Relaxed crystal structures

BiClF8 (P-1), relaxed in HSE06+D3:
{"group": "P-1", "cell": {"a": 5.227, "b": 5.734, "c": 10.624, "alpha": 90.72, "beta": 94.09, "gamma": 92.99}, "sites": [["Bi", "1a", 0, 0, 0], ["Bi", "1b", 0, 0, 0.5], ["Cl", "2i", 0.4166, 0.3935, 0.2491], ["F", "2i", 0.1143, 0.7185, 0.4175], ["F", "2i", 0.14, 0.2057, 0.3623], ["F", "2i", 0.1599, 0.8212, 0.1385], ["F", "2i", 0.186, 0.3005, 0.0717], ["F", "2i", 0.287, 0.9428, 0.8952], ["F", "2i", 0.3281, 0.0356, 0.6035], ["F", "2i", 0.3966, 0.4718, 0.8374], ["F", "2i", 0.422, 0.5414, 0.6241]]}

Tl4Mg3F10 (I4/mmm), relaxed in HSE06+D3:
{"group": "I4/mmm", "cell": {"a": 4.037, "c": 30.441}, "sites": [["Tl", "4e", 0, 0, 0.2956], ["Tl", "4e", 0, 0, 0.4326], ["Mg", "2a", 0, 0, 0], ["Mg", "4e", 0, 0, 0.1341], ["F", "4c", 0, 0.5, 0], ["F", "4e", 0, 0, 0.0671], ["F", "4e", 0, 0, 0.1987], ["F", "8g", 0, 0.5, 0.1349]]}

La2SeF4 (R-3m), relaxed in HSE06+D3:
{"group": "R-3m", "cell": {"a": 4.145, "c": 23.029}, "sites": [["La", "6c", 0, 0, 0.2434], ["Se", "3a", 0, 0, 0], ["F", "6c", 0, 0, 0.1388], ["F", "6c", 0, 0, 0.4308]]}

Cs2AgGaF6 (Fm-3m), relaxed in HSE06+D3:
{"group": "Fm-3m", "cell": {"a": 8.775}, "sites": [["Cs", "8c", 0.25, 0.25, 0.25], ["Ag", "4a", 0, 0, 0], ["Ga", "4b", 0.5, 0.5, 0.5], ["F", "24e", 0.2829, 0, 0]]}

Cs2AgGaF6 (R-3m), relaxed in HSE06+D3:
{"group": "R-3m", "cell": {"a": 6.319, "c": 30.969}, "sites": [["Cs", "6c", 0, 0, 0.1279], ["Cs", "6c", 0, 0, 0.28], ["Ag", "6c", 0, 0, 0.4008], ["Ga", "3a", 0, 0, 0], ["Ga", "3b", 0, 0, 0.5], ["F", "18h", 0.1421, -0.1421, 0.4644], ["F", "18h", 0.1927, -0.1927, 0.6312]]}

BaAgSeF (P4/nmm), relaxed in HSE06+D3:
{"group": "P4/nmm", "origin": 2, "cell": {"a": 4.296, "c": 9.247}, "sites": [["Ag", "2a", 0.75, 0.25, 0], ["Ba", "2c", 0.25, 0.25, 0.3385], ["Se", "2c", 0.25, 0.25, 0.8173], ["F", "2b", 0.75, 0.25, 0.5]]}

DyOF (R-3m), relaxed in HSE06+D3:
{"group": "R-3m", "cell": {"a": 3.762, "c": 18.728}, "sites": [["Dy", "6c", 0, 0, 0.2416], ["O", "6c", 0, 0, 0.1213], ["F", "6c", 0, 0, 0.3696]]}
